Relaxed structures from a DFT study of these cases:
- dicarbonyl(cyclopentadienyl)(ethyl)ruthenium adsorbed on a full inhibitor layer of aniline (bound by aniline → C6H6N* + ½ H2; 1.9 per nm²) on bare Ru(0001)
- the reaction RuCpEt(CO)2 → Ru(C5H5)Et(CO)* + CO* (RuCpEt(CO)2 = dicarbonyl(cyclopentadienyl)(ethyl)ruthenium) at a full inhibitor layer of aniline (bound by aniline → C6H6N* + ½ H2; 1.9 per nm²) on bare Ru(0001)
- the reaction RuCpEt(CO)2 → C9H9O2Ru* + H* (by C-H scission; RuCpEt(CO)2 = dicarbonyl(cyclopentadienyl)(ethyl)ruthenium) at a full inhibitor layer of aniline (bound by aniline → C6H6N* + ½ H2; 1.9 per nm²) on bare Ru(0001)
- the reaction [C6H6N]* + RuCpEt(CO)2 → [C6H6N]Ru(C5H5)Et(CO)* + CO (RuCpEt(CO)2 = dicarbonyl(cyclopentadienyl)(ethyl)ruthenium) at a full inhibitor layer of aniline (bound by aniline → C6H6N* + ½ H2; 1.9 per nm²) on bare Ru(0001)
- dicarbonyl(cyclopentadienyl)(ethyl)ruthenium adsorbed on a full inhibitor layer of aniline (bound by aniline → C6H6N* + ½ H2; 1.9 per nm²), less one molecule per cell, on bare Ru(0001)
- the reaction RuCpEt(CO)2 → Ru(C5H5)Et(CO)* + CO* (RuCpEt(CO)2 = dicarbonyl(cyclopentadienyl)(ethyl)ruthenium) at a full inhibitor layer of aniline (bound by aniline → C6H6N* + ½ H2; 1.9 per nm²), less one molecule per cell, on bare Ru(0001)

They can include metastable forms and reference structures, such as a clean host or a free molecule. Learned potentials proposed many of the starting structures, and made any amorphous part.

A slab (C21H22N2O2Ru101), relaxed in r2SCAN+rVV10 with the first 50 atoms held:
148
Lattice="13.485 0 0 -6.7425 11.6784 0 0 0 25" pbc="T T F"
Ru 0 1.557 6
Ru 2.697 1.557 6
Ru 5.394 1.557 6
Ru 8.091 1.557 6
Ru 10.788 1.557 6
Ru -1.349 3.893 6
Ru 1.348 3.893 6
Ru 4.045 3.893 6
Ru 6.742 3.893 6
Ru 9.439 3.893 6
Ru -2.697 6.229 6
Ru 0 6.229 6
Ru 2.697 6.229 6
Ru 5.394 6.229 6
Ru 8.091 6.229 6
Ru -4.046 8.564 6
Ru -1.349 8.564 6
Ru 1.348 8.564 6
Ru 4.045 8.564 6
Ru 6.742 8.564 6
Ru -5.394 10.9 6
Ru -2.697 10.9 6
Ru 0 10.9 6
Ru 2.697 10.9 6
Ru 5.394 10.9 6
Ru 1.348 0.779 8.126
Ru 4.045 0.779 8.126
Ru 6.742 0.779 8.126
Ru 9.439 0.779 8.126
Ru 12.136 0.779 8.126
Ru 0 3.114 8.126
Ru 2.697 3.114 8.126
Ru 5.394 3.114 8.126
Ru 8.091 3.114 8.126
Ru 10.788 3.114 8.126
Ru -1.349 5.45 8.126
Ru 1.348 5.45 8.126
Ru 4.045 5.45 8.126
Ru 6.742 5.45 8.126
Ru 9.439 5.45 8.126
Ru -2.697 7.786 8.126
Ru 0 7.786 8.126
Ru 2.697 7.786 8.126
Ru 5.394 7.786 8.126
Ru 8.091 7.786 8.126
Ru -4.046 10.121 8.126
Ru -1.349 10.121 8.126
Ru 1.348 10.121 8.126
Ru 4.045 10.121 8.126
Ru 6.742 10.121 8.126
Ru 10.793 1.544 10.227
Ru 2.688 1.569 10.24
Ru -1.342 3.888 10.234
Ru 1.351 3.905 10.231
Ru 4.049 3.893 10.247
Ru 6.739 3.883 10.246
Ru 9.425 3.902 10.227
Ru 2.699 6.235 10.25
Ru 5.389 6.228 10.225
Ru -1.352 8.556 10.249
Ru -5.401 10.909 10.245
Ru -2.694 10.899 10.221
Ru 5.399 10.9 10.243
Ru 5.391 1.549 10.26
Ru -0.018 1.554 10.272
Ru 8.089 1.557 10.262
Ru -2.697 6.23 10.268
Ru 0.009 6.228 10.26
Ru 8.088 6.24 10.278
Ru -4.046 8.562 10.256
Ru 1.351 8.572 10.254
Ru 4.046 8.57 10.254
Ru 6.739 8.564 10.261
Ru -0.004 10.903 10.259
Ru 2.712 10.911 10.264
Ru 1.357 0.817 12.293
Ru 4.018 0.824 12.317
Ru 9.433 0.782 12.302
Ru -0.007 3.102 12.339
Ru 2.652 3.142 12.265
Ru 5.394 3.111 12.291
Ru 8.097 3.102 12.268
Ru 10.811 3.112 12.33
Ru 4.025 5.434 12.342
Ru 6.764 5.401 12.323
Ru 9.458 5.448 12.31
Ru -1.289 5.479 12.291
Ru 1.34 5.456 12.293
Ru -2.656 7.763 12.303
Ru 0.039 7.757 12.291
Ru 2.657 7.821 12.31
Ru 5.386 7.798 12.318
Ru -4.057 10.129 12.315
Ru -1.318 10.082 12.334
Ru 1.401 10.098 12.287
Ru 6.768 10.131 12.343
Ru 6.763 0.792 12.35
Ru 8.106 7.793 12.358
Ru 4.019 10.131 12.362
Ru 12.136 0.87 12.473
C 5.426 10.971 13.742
C 10.613 4.037 14.116
H 9.678 1.03 14.269
C 2.942 0.002 14.408
C 5.437 0.018 14.435
C 4.175 0.736 14.447
C 5.517 4.762 14.427
C 4.298 6.894 14.449
C 6.788 6.905 14.439
C -2.58 9.552 14.434
N 6.587 0.749 14.474
O 9.954 4.986 14.53
C 4.267 5.465 14.495
C 6.771 5.456 14.475
C 5.531 7.626 14.453
N 7.95 7.619 14.477
C -3.833 10.249 14.467
C -1.323 10.244 14.483
Ru 11.91 2.699 14.643
H 2.028 0.535 14.674
H 5.531 3.7 14.688
H 8.715 6.996 14.735
H 3.392 7.433 14.728
H -2.583 8.493 14.703
H 7.373 0.16 14.754
H 1.429 2.951 14.819
H -4.708 9.733 14.848
H 4.186 1.734 14.872
H 7.649 4.945 14.855
H 3.396 4.964 14.903
H 5.548 8.627 14.869
H -0.449 9.736 14.879
O 5.54 10.722 14.919
C 10.207 1.451 15.165
H 8.57 2.855 15.413
C 0.544 2.952 15.439
H -0.05 5.109 15.424
H 10.625 0.57 15.65
C -0.23 4.104 15.78
H 0.279 0.795 16.028
C 9.147 2.139 16.004
C -0.032 1.826 16.1
H 8.43 1.418 16.409
C -1.269 3.69 16.663
C -1.144 2.291 16.85
H 9.577 2.685 16.847
H -2.029 4.327 17.087
H 11.686 1.671 17.441

A slab (C21H22N2O2Ru101), relaxed in r2SCAN+rVV10 with the first 50 atoms held:
148
Lattice="13.485 0 0 -6.7425 11.6784 0 0 0 25" pbc="T T F"
Ru 0 1.557 6
Ru 2.697 1.557 6
Ru 5.394 1.557 6
Ru 8.091 1.557 6
Ru 10.788 1.557 6
Ru -1.349 3.893 6
Ru 1.348 3.893 6
Ru 4.045 3.893 6
Ru 6.742 3.893 6
Ru 9.439 3.893 6
Ru -2.697 6.229 6
Ru 0 6.229 6
Ru 2.697 6.229 6
Ru 5.394 6.229 6
Ru 8.091 6.229 6
Ru -4.046 8.564 6
Ru -1.349 8.564 6
Ru 1.348 8.564 6
Ru 4.045 8.564 6
Ru 6.742 8.564 6
Ru -5.394 10.9 6
Ru -2.697 10.9 6
Ru 0 10.9 6
Ru 2.697 10.9 6
Ru 5.394 10.9 6
Ru 1.348 0.779 8.126
Ru 4.045 0.779 8.126
Ru 6.742 0.779 8.126
Ru 9.439 0.779 8.126
Ru 12.136 0.779 8.126
Ru 0 3.114 8.126
Ru 2.697 3.114 8.126
Ru 5.394 3.114 8.126
Ru 8.091 3.114 8.126
Ru 10.788 3.114 8.126
Ru -1.349 5.45 8.126
Ru 1.348 5.45 8.126
Ru 4.045 5.45 8.126
Ru 6.742 5.45 8.126
Ru 9.439 5.45 8.126
Ru -2.697 7.786 8.126
Ru 0 7.786 8.126
Ru 2.697 7.786 8.126
Ru 5.394 7.786 8.126
Ru 8.091 7.786 8.126
Ru -4.046 10.121 8.126
Ru -1.349 10.121 8.126
Ru 1.348 10.121 8.126
Ru 4.045 10.121 8.126
Ru 6.742 10.121 8.126
Ru -1.337 3.885 10.243
Ru 1.357 3.899 10.226
Ru 6.743 3.884 10.243
Ru 9.429 3.898 10.226
Ru 5.395 6.229 10.225
Ru -1.35 8.557 10.243
Ru 1.349 8.56 10.248
Ru 4.044 8.565 10.245
Ru -2.694 10.901 10.231
Ru -0.005 10.902 10.249
Ru 2.7 10.897 10.247
Ru 5.397 10.906 10.242
Ru 5.386 1.549 10.258
Ru -0.006 1.572 10.255
Ru 2.675 1.561 10.26
Ru 8.087 1.556 10.262
Ru 10.8 1.56 10.251
Ru 4.052 3.894 10.253
Ru -2.705 6.236 10.259
Ru 0.006 6.21 10.255
Ru 2.7 6.226 10.256
Ru 8.084 6.241 10.265
Ru -4.042 8.568 10.265
Ru 6.748 8.562 10.257
Ru -5.397 10.903 10.253
Ru 9.414 0.744 12.31
Ru 1.316 0.779 12.302
Ru 4.032 0.82 12.338
Ru 6.766 0.798 12.33
Ru 2.716 3.106 12.328
Ru 5.401 3.112 12.289
Ru 8.122 3.125 12.27
Ru 10.812 3.139 12.308
Ru 6.782 5.402 12.341
Ru 9.473 5.434 12.274
Ru -1.361 5.474 12.293
Ru 4.058 5.451 12.331
Ru -2.65 7.738 12.303
Ru 0.041 7.729 12.289
Ru 2.656 7.812 12.301
Ru 5.389 7.822 12.325
Ru -4.034 10.14 12.326
Ru -1.307 10.063 12.348
Ru 1.38 10.065 12.27
Ru 4.053 10.109 12.273
Ru 6.721 10.143 12.281
Ru 12.096 0.812 12.41
Ru 1.332 5.483 12.364
Ru 8.118 7.802 12.355
Ru -0.041 3.105 12.461
C 1.334 3.89 13.735
C 10.792 1.065 14.063
H 0.4 0.596 14.222
C 5.624 0.024 14.442
C 5.583 4.847 14.441
C 4.354 6.976 14.443
C 6.843 6.995 14.45
C -2.364 9.54 14.432
O 9.778 0.496 14.482
C 4.354 0.721 14.477
N 6.756 0.776 14.454
C 4.329 5.546 14.482
C 6.831 5.545 14.493
C 5.582 7.714 14.461
N 7.994 7.717 14.494
C -3.631 10.227 14.474
C -1.123 10.25 14.494
C -3.6 11.656 14.489
Ru 11.965 2.464 14.641
H 7.576 0.231 14.717
H 5.59 3.789 14.709
H 3.441 7.504 14.718
H -2.352 8.48 14.694
H 2.253 0.501 14.803
H -2.933 5.163 14.769
H 8.772 7.108 14.752
H 4.358 1.725 14.889
O 1.663 3.894 14.902
H 3.459 5.042 14.889
H 7.709 5.041 14.887
H 5.6 8.717 14.873
H -4.49 9.7 14.877
H -0.23 9.749 14.858
C 0.056 1.101 15.152
C -2.526 4.396 15.414
H 0.878 1.724 15.508
H 9.262 2.953 15.66
H -0.423 5.089 15.714
H 5.578 11.094 15.764
C 10.276 3.243 15.901
C -1.203 4.377 15.933
C 6.435 11.672 16.123
H -6.214 10.973 16.259
C 11.168 2.52 16.743
C -1.072 3.217 16.737
H 12.923 0.381 17.112
H 10.937 1.611 17.275
H -0.172 2.915 17.25

A slab (C21H22N2O2Ru101), relaxed in r2SCAN+rVV10 with the first 50 atoms held:
148
Lattice="13.485 0 0 -6.7425 11.6784 0 0 0 25" pbc="T T F"
Ru 0 1.557 6
Ru 2.697 1.557 6
Ru 5.394 1.557 6
Ru 8.091 1.557 6
Ru 10.788 1.557 6
Ru -1.349 3.893 6
Ru 1.348 3.893 6
Ru 4.045 3.893 6
Ru 6.742 3.893 6
Ru 9.439 3.893 6
Ru -2.697 6.229 6
Ru 0 6.229 6
Ru 2.697 6.229 6
Ru 5.394 6.229 6
Ru 8.091 6.229 6
Ru -4.046 8.564 6
Ru -1.349 8.564 6
Ru 1.348 8.564 6
Ru 4.045 8.564 6
Ru 6.742 8.564 6
Ru -5.394 10.9 6
Ru -2.697 10.9 6
Ru 0 10.9 6
Ru 2.697 10.9 6
Ru 5.394 10.9 6
Ru 1.348 0.779 8.126
Ru 4.045 0.779 8.126
Ru 6.742 0.779 8.126
Ru 9.439 0.779 8.126
Ru 12.136 0.779 8.126
Ru 0 3.114 8.126
Ru 2.697 3.114 8.126
Ru 5.394 3.114 8.126
Ru 8.091 3.114 8.126
Ru 10.788 3.114 8.126
Ru -1.349 5.45 8.126
Ru 1.348 5.45 8.126
Ru 4.045 5.45 8.126
Ru 6.742 5.45 8.126
Ru 9.439 5.45 8.126
Ru -2.697 7.786 8.126
Ru 0 7.786 8.126
Ru 2.697 7.786 8.126
Ru 5.394 7.786 8.126
Ru 8.091 7.786 8.126
Ru -4.046 10.121 8.126
Ru -1.349 10.121 8.126
Ru 1.348 10.121 8.126
Ru 4.045 10.121 8.126
Ru 6.742 10.121 8.126
Ru 10.781 1.546 10.231
Ru 2.688 1.555 10.23
Ru -1.325 3.887 10.22
Ru 1.335 3.898 10.23
Ru 4.054 3.888 10.244
Ru 9.437 3.892 10.25
Ru 2.708 6.226 10.25
Ru 5.389 6.23 10.231
Ru -1.349 8.555 10.241
Ru 4.04 8.569 10.24
Ru -2.694 10.9 10.229
Ru 0.01 1.58 10.253
Ru 5.385 1.554 10.264
Ru 8.089 1.552 10.263
Ru 6.742 3.877 10.275
Ru -2.692 6.221 10.268
Ru 0.011 6.23 10.257
Ru 8.08 6.233 10.269
Ru -4.045 8.563 10.259
Ru 1.346 8.563 10.257
Ru 6.743 8.564 10.25
Ru -5.399 10.905 10.263
Ru -0.004 10.899 10.261
Ru 2.699 10.905 10.258
Ru 5.396 10.894 10.253
Ru 9.452 0.734 12.279
Ru 1.315 0.787 12.29
Ru 4.029 0.802 12.323
Ru 6.771 0.777 12.347
Ru 12.147 0.754 12.305
Ru 5.389 3.104 12.303
Ru 8.105 3.108 12.328
Ru 10.787 3.083 12.316
Ru 4.042 5.448 12.332
Ru 6.754 5.428 12.316
Ru -1.345 5.45 12.317
Ru 1.34 5.476 12.291
Ru 9.464 5.466 12.284
Ru 0.038 7.747 12.282
Ru -2.669 7.757 12.295
Ru 2.661 7.815 12.306
Ru 5.373 7.836 12.337
Ru 8.113 7.789 12.348
Ru -4.049 10.13 12.317
Ru -1.315 10.065 12.343
Ru 1.394 10.094 12.288
Ru 4.035 10.154 12.292
Ru 6.728 10.152 12.284
Ru -0.058 3.15 12.352
Ru 2.644 3.133 12.412
H 11.847 1.125 14.176
C 2.341 3.095 14.228
C 10.027 3.336 14.158
C 6.818 6.986 14.442
C 4.34 7.159 14.433
C -2.524 9.516 14.427
C -1.226 11.639 14.44
C -3.721 11.655 14.446
C 4.262 0.688 14.456
N 6.661 0.697 14.465
C 5.402 4.937 14.451
C 6.704 5.542 14.469
C 4.212 5.727 14.487
N 8.02 7.624 14.482
C 5.617 7.798 14.47
C -3.77 10.228 14.47
C -1.259 10.19 14.493
O 8.884 3.21 14.572
Ru -1.638 3.86 14.603
H 7.46 0.128 14.748
H 2.122 0.516 14.739
H 5.334 3.887 14.739
H 8.754 6.945 14.691
H 3.467 7.753 14.709
H -2.556 8.459 14.696
H -1.085 6.879 14.773
H 4.304 1.68 14.885
H 7.535 4.966 14.865
H 3.315 5.307 14.92
H 5.713 8.804 14.864
H -4.644 9.711 14.851
H -0.387 9.667 14.873
C 12.244 1.771 15.008
H -0.16 1.62 15.062
O 2.228 3.045 15.391
H 0.956 5.266 15.376
C -1.156 5.985 15.373
C -0.061 5.141 15.713
C -2.319 5.47 16.016
H -3.313 5.889 15.972
C 11.542 1.18 16.224
H 10.461 1.338 16.18
H 11.717 0.099 16.274
C -0.545 4.111 16.555
C -1.944 4.316 16.762
H 0.054 3.312 16.963
H 11.909 1.609 17.159
H 10.884 3.716 17.37
